Relaxed structures: Pm-3m TmTl(100) on Pm-3m Ni3Si(110)

6 cells of TmTl(100) on 5 of Ni3Si(110), with [012] along [1-1-2]; the film is strained by +4.3% and −1.7% in the plane and −2.1% along its normal. The learned potential PET-MAD placed the film on the substrate, for up to three pairs of terminations. DFT then relaxed up to 6 Å on each side of the interface, with the rest of the substrate held and the rest of the film rigid, and the same atoms of each slab alone.

The interface (75 Ni, 25 Si, 24 Tl and 24 Tm atoms), relaxed in r2SCAN+rVV10:
148
Lattice="-6.9158 4.8902 0 -3.4579 -9.7804 0 0 0 40.32" pbc="T T F"
Ni -3.458 -9.777 7.206
Ni -6.916 -4.887 7.206
Ni -3.458 -4.887 7.206
Ni -6.916 0.004 7.206
Ni -3.458 0.004 7.206
Si -6.915 -7.332 7.304
Si -3.457 -7.332 7.304
Si -6.915 -2.442 7.304
Si -3.457 -2.442 7.304
Si -6.915 2.448 7.304
Ni -5.187 -8.547 8.314
Ni -5.188 -6.119 8.314
Ni -8.645 -3.656 8.314
Ni -5.187 -3.656 8.314
Ni -1.729 -3.656 8.314
Ni -8.645 -1.228 8.314
Ni -5.188 -1.228 8.314
Ni -1.73 -1.228 8.314
Ni -5.187 1.234 8.314
Ni -5.188 3.662 8.314
Ni -6.916 -7.334 9.62
Ni -3.458 -7.334 9.62
Si -10.372 -4.888 9.569
Si -6.914 -4.888 9.569
Si -3.456 -4.888 9.569
Ni -6.916 -2.443 9.62
Ni -3.458 -2.443 9.62
Si -6.914 0.002 9.569
Si -3.456 0.002 9.569
Ni -6.916 2.447 9.62
Ni -8.645 -6.107 10.794
Ni -5.187 -6.107 10.794
Ni -8.645 -3.672 10.794
Ni -5.187 -3.672 10.794
Ni -1.73 -3.672 10.794
Ni -8.645 -1.217 10.794
Ni -5.187 -1.217 10.794
Ni -1.729 -1.217 10.794
Ni -5.187 1.218 10.794
Ni -1.729 1.218 10.794
Si -3.458 -7.335 12.015
Ni -6.916 -4.89 12.015
Ni -3.458 -4.89 12.015
Si -6.916 -2.445 12.015
Si -3.458 -2.445 12.015
Ni -6.916 0 12.015
Ni -3.458 0 12.015
Ni 0 0 12.015
Si -6.916 2.445 12.015
Si -3.458 2.445 12.015
Ni -5.161 -8.574 13.226
Ni -5.207 -6.097 13.222
Ni -5.205 -3.653 13.231
Ni -8.613 -1.237 13.209
Ni -1.697 -1.234 13.234
Ni -5.223 1.243 13.206
Ni -8.637 -3.663 13.259
Ni -1.703 -3.668 13.258
Ni -5.219 -1.209 13.257
Ni -5.202 3.668 13.266
Ni -3.483 -7.274 14.414
Si -3.464 -4.892 14.447
Ni -3.462 -2.421 14.401
Si -6.921 0.011 14.442
Ni -3.434 2.389 14.397
Si -6.937 -4.853 14.46
Si -3.446 0.005 14.455
Si -6.891 4.858 14.465
Ni -6.908 -2.473 14.579
Ni -6.917 2.465 14.616
Ni -8.645 -1.188 15.606
Ni -5.151 1.187 15.602
Ni -5.081 -8.578 15.675
Ni -8.472 -6.132 15.721
Ni -5.315 -6.088 15.667
Ni -5.083 -3.659 15.678
Ni -8.794 -3.647 15.708
Ni -1.837 -3.65 15.719
Ni -5.132 -1.217 15.724
Ni -1.811 -1.214 15.684
Si -3.491 -7.261 16.801
Ni -6.934 0.045 16.833
Si -3.413 2.358 16.8
Ni -3.52 -5.052 16.941
Ni -6.959 -4.545 16.922
Si -3.47 -2.387 16.894
Ni -6.848 4.574 16.915
Ni -3.406 0.128 16.998
Si -6.699 -2.341 17.131
Si -7.161 2.363 17.196
Ni -8.534 -1.334 17.982
Ni -5.28 1.38 17.966
Ni -4.785 -8.568 18.107
Ni -5.601 -6.077 18.103
Ni -8.21 -6.058 18.212
Ni -9.055 -3.671 18.201
Ni -2.023 -3.742 18.191
Ni -4.929 -3.647 18.167
Ni -1.911 -1.222 18.188
Ni -5.036 -1.117 18.215
Tm -3.56 -6.2 19.604
Tm -6.958 0.129 19.61
Tm -3.371 1.476 19.629
Tm -6.928 -4.008 19.743
Tm -6.859 4.176 19.769
Tm -3.449 -2.362 20.053
Tl -9.403 -3.224 21.837
Tl -7.783 -6.32 21.867
Tl -5.993 -1.626 22
Tl -4.535 -4.65 22.075
Tl -2.331 -0.027 22.078
Tl -7.8 1.873 22.054
Tm -8.67 -0.694 23.526
Tm -5.118 0.928 23.525
Tm -5.151 -7.226 23.572
Tm -6.976 -3.945 23.803
Tm -3.444 -2.325 23.828
Tm -6.781 4.203 23.801
Tl -7.752 -6.399 25.508
Tl -4.294 -4.769 25.508
Tl -9.481 -3.139 25.508
Tl -6.023 -1.509 25.508
Tl -2.565 0.122 25.508
Tl -7.752 1.752 25.508
Tm -5.159 -7.214 27.323
Tm -6.888 -3.954 27.323
Tm -3.43 -2.324 27.323
Tm -8.617 -0.693 27.323
Tm -5.159 0.937 27.323
Tm -6.888 4.197 27.323
Tl -7.745 -6.397 29.245
Tl -4.287 -4.767 29.245
Tl -9.474 -3.137 29.245
Tl -6.016 -1.507 29.245
Tl -2.558 0.123 29.245
Tl -7.745 1.753 29.245
Tm -5.155 -7.216 31.083
Tm -6.884 -3.956 31.083
Tm -3.426 -2.326 31.083
Tm -8.613 -0.696 31.083
Tm -5.155 0.934 31.083
Tm -6.884 4.194 31.083
Tl -7.747 -6.405 32.808
Tl -4.289 -4.774 32.808
Tl -9.476 -3.144 32.808
Tl -6.018 -1.514 32.808
Tl -2.56 0.116 32.808
Tl -7.747 1.746 32.808

The strained slab of Pm-3m TmTl(100) alone (24 Tl and 24 Tm atoms), relaxed in r2SCAN+rVV10:
48
Lattice="-6.9158 4.8902 0 -3.4579 -9.7804 0 0 0 26.88" pbc="T T F"
Tm -5.149 -7.182 7.245
Tm -6.874 -3.911 7.248
Tm -3.41 -2.265 7.239
Tm -8.596 -0.628 7.245
Tm -5.143 0.982 7.237
Tm -6.879 4.223 7.24
Tl -7.738 -6.356 8.9
Tl -4.28 -4.722 8.883
Tl -9.467 -3.093 8.876
Tl -6.008 -1.463 8.895
Tl -2.55 0.166 8.913
Tl -7.737 1.797 8.919
Tm -5.141 -7.162 10.781
Tm -6.873 -3.907 10.781
Tm -3.418 -2.284 10.783
Tm -8.606 -0.657 10.781
Tm -5.145 0.98 10.784
Tm -6.869 4.251 10.783
Tl -7.739 -6.353 12.606
Tl -4.281 -4.723 12.606
Tl -9.468 -3.093 12.606
Tl -6.01 -1.463 12.606
Tl -2.552 0.168 12.606
Tl -7.739 1.797 12.606
Tm -5.145 -7.168 14.421
Tm -6.874 -3.908 14.421
Tm -3.416 -2.278 14.421
Tm -8.603 -0.648 14.421
Tm -5.145 0.983 14.421
Tm -6.874 4.243 14.421
Tl -7.732 -6.351 16.343
Tl -4.274 -4.721 16.343
Tl -9.461 -3.091 16.343
Tl -6.003 -1.461 16.343
Tl -2.545 0.169 16.343
Tl -7.732 1.799 16.343
Tm -5.142 -7.17 18.181
Tm -6.871 -3.91 18.181
Tm -3.413 -2.28 18.181
Tm -8.6 -0.65 18.181
Tm -5.142 0.98 18.181
Tm -6.871 4.24 18.181
Tl -7.734 -6.359 19.906
Tl -4.276 -4.729 19.906
Tl -9.463 -3.098 19.906
Tl -6.005 -1.468 19.906
Tl -2.547 0.162 19.906
Tl -7.734 1.792 19.906

The interface (75 Ni, 25 Si, 24 Tl and 24 Tm atoms), relaxed in r2SCAN+rVV10:
148
Lattice="-6.9158 4.8902 0 -3.4579 -9.7804 0 0 0 40.32" pbc="T T F"
Ni -8.644 -5.696 7.098
Ni -5.186 -5.696 7.098
Ni -8.644 -0.806 7.098
Ni -5.186 -0.806 7.098
Ni -1.728 -0.806 7.098
Ni -6.915 -7.3 8.077
Ni -3.457 -7.3 8.077
Ni -6.915 -2.409 8.077
Ni -3.457 -2.409 8.077
Ni -6.915 2.481 8.077
Si -3.457 -9.724 8.18
Si -6.915 -4.833 8.18
Si -3.457 -4.833 8.18
Si -6.915 0.057 8.18
Si -3.457 0.057 8.18
Ni -8.645 -3.712 9.207
Ni -5.187 -3.712 9.207
Ni -1.73 -3.712 9.207
Ni -5.187 1.178 9.207
Ni -1.729 1.178 9.207
Ni -5.187 -6.178 9.374
Ni -8.645 -1.288 9.374
Ni -5.187 -1.288 9.374
Ni -1.729 -1.288 9.374
Ni -5.187 3.602 9.374
Ni -3.459 -9.768 10.539
Si -3.456 -7.343 10.517
Ni -6.917 -4.878 10.539
Ni -3.459 -4.878 10.539
Si -6.913 -2.453 10.517
Si -3.455 -2.453 10.517
Ni -6.917 0.012 10.539
Ni -3.459 0.012 10.539
Si -6.913 2.437 10.517
Si -3.455 2.437 10.517
Ni -5.187 -8.536 11.718
Ni -8.645 -3.646 11.718
Ni -5.187 -3.646 11.718
Ni -1.729 -3.646 11.718
Ni -5.187 1.244 11.718
Ni -8.645 -6.096 11.768
Ni -5.187 -6.096 11.768
Ni -8.645 -1.206 11.768
Ni -5.187 -1.206 11.768
Ni -1.729 -1.206 11.768
Ni -3.458 -7.335 12.96
Si -6.916 -4.89 12.96
Si -3.458 -4.89 12.96
Ni -6.916 -2.445 12.96
Ni -3.458 -2.445 12.96
Si -6.916 0 12.96
Si -3.458 0 12.96
Si 0 0 12.96
Ni -6.916 2.445 12.96
Ni -3.458 2.445 12.96
Ni -8.624 -6.085 14.171
Ni -5.224 -6.114 14.224
Ni -8.636 -3.652 14.19
Ni -5.184 -3.664 14.215
Ni -1.729 -3.688 14.166
Ni -1.732 -1.255 14.191
Ni -8.633 -1.221 14.184
Ni -5.188 -1.231 14.225
Ni -5.163 1.218 14.178
Ni -1.763 1.223 14.177
Ni -0.048 0.024 15.347
Si -6.897 2.446 15.33
Si -6.936 -7.277 15.393
Si -3.499 -7.321 15.383
Ni -3.495 -4.909 15.385
Si -6.86 -2.426 15.385
Ni -3.436 -0.075 15.403
Ni -6.871 0.028 15.439
Ni -6.904 -4.811 15.486
Si -3.487 -2.457 15.468
Ni -8.74 -3.702 16.636
Ni -1.776 -3.659 16.578
Ni -8.629 -1.251 16.566
Ni -5.02 1.196 16.616
Ni -1.861 1.31 16.639
Ni -5.24 3.639 16.555
Ni -1.69 -1.244 16.656
Ni -5.248 -6.029 16.775
Ni -5.134 -1.231 16.819
Ni -5.096 -3.65 16.857
Si -3.574 -9.563 17.633
Si -3.284 -4.802 17.682
Ni -6.878 2.138 17.677
Ni -3.49 -7.244 17.823
Ni -7.045 -2.608 17.776
Si -6.919 -0.149 17.758
Si -7.074 -4.924 17.899
Si -3.344 -0.026 17.851
Ni -7.019 -7.203 18.025
Ni -3.276 -2.398 18.246
Ni -5.633 3.683 18.876
Ni -8.668 -1.17 19.003
Ni -1.174 -1.148 19.004
Ni -5.172 0.772 19.029
Ni -5.244 -8.379 19.135
Tm -4.64 -5.671 19.847
Tm -5.748 -1.977 19.763
Tm -9.081 -3.684 19.904
Tm -1.308 -3.625 19.91
Tm -2.944 -0.511 20.641
Tm -4.072 2.729 20.565
Tl -6.918 3.657 21.726
Tl -8.655 -1.241 21.782
Tl -5.643 0.457 21.859
Tl -4.857 -7.977 21.951
Tl -6.71 -4.427 22.029
Tl -3.693 -3.097 22.077
Tm -9.361 -3.8 23.75
Tm -4.313 -5.526 23.81
Tm -6.108 -1.961 23.779
Tm -7.942 1.248 23.765
Tm -2.633 -0.42 23.912
Tm -4.395 2.71 23.862
Tl -5.215 -7.818 25.651
Tl -6.944 -4.558 25.651
Tl -3.486 -2.928 25.651
Tl -8.673 -1.298 25.651
Tl -5.215 0.332 25.651
Tl -6.944 3.592 25.651
Tm -4.35 -5.373 27.466
Tm -9.537 -3.743 27.466
Tm -6.079 -2.113 27.466
Tm -2.621 -0.483 27.466
Tm -7.808 1.147 27.466
Tm -4.35 2.777 27.466
Tl -5.208 -7.817 29.388
Tl -6.937 -4.557 29.388
Tl -3.479 -2.927 29.388
Tl -8.665 -1.297 29.388
Tl -5.208 0.334 29.388
Tl -6.937 3.594 29.388
Tm -4.347 -5.376 31.225
Tm -9.534 -3.745 31.225
Tm -6.076 -2.115 31.225
Tm -2.618 -0.485 31.225
Tm -7.804 1.145 31.225
Tm -4.347 2.775 31.225
Tl -5.21 -7.824 32.951
Tl -6.939 -4.564 32.951
Tl -3.481 -2.934 32.951
Tl -8.668 -1.304 32.951
Tl -5.21 0.326 32.951
Tl -6.939 3.586 32.951

The interface (75 Ni, 25 Si, 24 Tl and 24 Tm atoms), relaxed in r2SCAN+rVV10:
148
Lattice="-6.9158 4.8902 0 -3.4579 -9.7804 0 0 0 40.32" pbc="T T F"
Ni -8.643 -6.077 7.174
Ni -5.185 -6.077 7.174
Ni -8.644 -3.696 7.175
Ni -5.186 -3.696 7.175
Ni -1.728 -3.696 7.175
Ni -8.643 -1.187 7.174
Ni -5.185 -1.187 7.174
Ni -1.727 -1.187 7.174
Ni -5.186 1.194 7.175
Ni -1.728 1.194 7.175
Si -10.371 -4.888 8.232
Si -6.913 -4.888 8.232
Si -3.455 -4.888 8.232
Si -6.913 0.003 8.232
Si -3.455 0.003 8.232
Ni -6.915 -7.332 8.315
Ni -3.457 -7.332 8.315
Ni -6.915 -2.442 8.315
Ni -3.457 -2.442 8.315
Ni -6.915 2.448 8.315
Ni -5.187 -8.556 9.535
Ni -8.644 -6.111 9.537
Ni -5.186 -6.111 9.537
Ni -8.645 -3.666 9.535
Ni -5.187 -3.666 9.535
Ni -1.729 -3.666 9.535
Ni -8.644 -1.221 9.537
Ni -5.186 -1.221 9.537
Ni -1.728 -1.221 9.537
Ni -5.187 1.224 9.535
Si -6.913 -7.334 10.728
Si -3.456 -7.334 10.728
Ni -6.916 -4.889 10.728
Ni -3.458 -4.889 10.728
Si -6.913 -2.444 10.728
Si -3.455 -2.444 10.728
Ni -6.916 0.001 10.728
Ni -3.458 0.001 10.728
Ni 0 0.001 10.728
Si -6.913 2.446 10.728
Ni -5.187 -6.113 11.948
Ni -8.645 -3.668 11.948
Ni -5.187 -3.668 11.948
Ni -1.729 -3.668 11.948
Ni -8.645 -1.223 11.948
Ni -5.187 -1.223 11.948
Ni -1.729 -1.223 11.948
Ni -5.187 1.223 11.948
Ni -1.729 1.223 11.948
Ni -5.187 3.668 11.948
Si -6.912 -4.893 13.141
Si -3.458 0.001 13.143
Si -0.003 -0.002 13.142
Ni -6.913 -7.325 13.18
Ni -3.458 -7.336 13.177
Si -3.458 -4.893 13.154
Ni -6.913 -2.455 13.174
Ni -3.461 -2.431 13.175
Si -6.917 0 13.151
Ni -6.917 2.427 13.18
Ni -5.184 -6.134 14.434
Ni -8.639 -3.663 14.41
Ni -5.166 -3.683 14.39
Ni -1.766 -3.664 14.407
Ni -8.631 -1.22 14.395
Ni -5.208 -1.222 14.402
Ni -1.713 -1.231 14.396
Ni -5.156 1.23 14.408
Ni -1.747 1.217 14.392
Ni -5.2 3.669 14.389
Ni -3.464 -9.759 15.587
Si -3.457 -7.337 15.571
Ni -6.906 -4.906 15.574
Ni -3.455 -4.939 15.629
Si -6.901 -2.454 15.593
Si -3.483 -2.456 15.603
Ni -3.451 -0.045 15.591
Ni -6.927 0.064 15.588
Si -6.904 2.434 15.594
Si -3.465 2.451 15.645
Ni -5.198 3.676 16.848
Ni -8.62 -3.659 16.893
Ni -5.172 -3.717 16.854
Ni -1.783 -3.644 16.915
Ni -1.694 -1.274 16.877
Ni -8.575 -1.217 16.871
Ni -5.264 -1.2 16.858
Ni -5.133 1.193 16.894
Ni -1.768 1.245 16.869
Ni -5.212 -6.132 16.998
Si -6.97 -4.934 17.86
Si -3.331 -0.051 17.888
Si -0.084 0.02 17.88
Si -6.982 0.054 17.917
Ni -3.381 -7.327 18.009
Si -3.393 -4.908 17.973
Ni -6.825 -2.507 18.11
Ni -3.643 -2.381 18.088
Ni -6.792 2.422 18.104
Ni -3.621 2.431 18.304
Tm -5.009 -7.983 19.82
Tm -1.853 -2.67 19.784
Tm -8.845 -5.813 19.932
Tm -5.337 -4.004 19.899
Tm -8.457 -1.574 19.868
Tm -5.071 0.285 19.935
Tl -3.397 -5.229 21.949
Tl -6.852 -6.861 21.989
Tl -1.685 -0.409 21.954
Tl -8.562 -3.653 22.089
Tl -5.068 -1.933 22.076
Tl -6.926 1.316 22.064
Tm -4.224 -7.669 23.679
Tm -6 -4.458 23.734
Tm -7.689 -1.145 23.715
Tm -4.188 0.517 23.741
Tm -2.579 -2.822 23.763
Tm -6.039 3.693 23.77
Tl -6.855 -6.871 25.57
Tl -3.397 -5.241 25.57
Tl -8.584 -3.611 25.57
Tl -5.126 -1.981 25.57
Tl -1.668 -0.35 25.57
Tl -6.855 1.28 25.57
Tm -4.261 -7.686 27.385
Tm -5.99 -4.426 27.385
Tm -2.532 -2.796 27.385
Tm -7.719 -1.165 27.385
Tm -4.261 0.465 27.385
Tm -5.99 3.725 27.385
Tl -6.848 -6.869 29.307
Tl -3.39 -5.239 29.307
Tl -8.576 -3.609 29.307
Tl -5.118 -1.979 29.307
Tl -1.661 -0.349 29.307
Tl -6.847 1.281 29.307
Tm -4.258 -7.688 31.145
Tm -5.987 -4.428 31.145
Tm -2.529 -2.798 31.145
Tm -7.715 -1.168 31.145
Tm -4.258 0.462 31.145
Tm -5.987 3.723 31.145
Tl -6.85 -6.876 32.87
Tl -3.392 -5.246 32.87
Tl -8.579 -3.616 32.87
Tl -5.121 -1.986 32.87
Tl -1.663 -0.356 32.87
Tl -6.85 1.274 32.87
